Relaxed crystal structures

LaOs4Sb12 (Im-3), relaxed in r2SCAN:
{"group": "Im-3", "cell": {"a": 9.367}, "sites": [["La", "2a", 0, 0, 0], ["Os", "8c", 0.25, 0.25, 0.25], ["Sb", "24g", 0, 0.1571, 0.3404]]}

LaSb (Fm-3m), relaxed in PBEsol:
{"group": "Fm-3m", "cell": {"a": 6.452}, "sites": [["La", "4a", 0, 0, 0], ["Sb", "4b", 0.5, 0.5, 0.5]]}

La3Ag3Sb4 (I-43d), relaxed in r2SCAN:
{"group": "I-43d", "cell": {"a": 10.233}, "sites": [["La", "12a", 0.375, 0, 0.25], ["Ag", "12b", 0.875, 0, 0.25], ["Sb", "16c", 0.0817, 0.0817, 0.0817]]}

La2Yb2Sb3 (I213), relaxed in r2SCAN:
{"group": "I2_13", "cell": {"a": 9.559}, "sites": [["La", "8a", 0.0727, 0.0727, 0.0727], ["Yb", "8a", 0.3214, 0.3214, 0.3214], ["Sb", "12b", 0.3795, 0, 0.25]]}

La2Yb2Sb3 (I-4), relaxed in r2SCAN:
{"group": "I-4", "cell": {"a": 9.574, "c": 9.502}, "sites": [["La", "8g", 0.0707, 0.1767, 0.3059], ["Yb", "8g", 0.0704, 0.3224, 0.948], ["Sb", "2a", 0, 0, 0], ["Sb", "2c", 0, 0.5, 0.25], ["Sb", "8g", 0.1251, 0.2577, 0.6288]]}

La2Yb2Sb3 (I4/mmm), relaxed in r2SCAN:
{"group": "I4/mmm", "cell": {"a": 4.628, "c": 42.854}, "sites": [["Yb", "4c", 0, 0.5, 0], ["Sb", "4e", 0, 0, 0.053], ["La", "4e", 0, 0, 0.1355], ["Sb", "4e", 0, 0, 0.2112], ["La", "4e", 0, 0, 0.2876], ["Sb", "4e", 0, 0, 0.364], ["Yb", "4e", 0, 0, 0.4343]]}
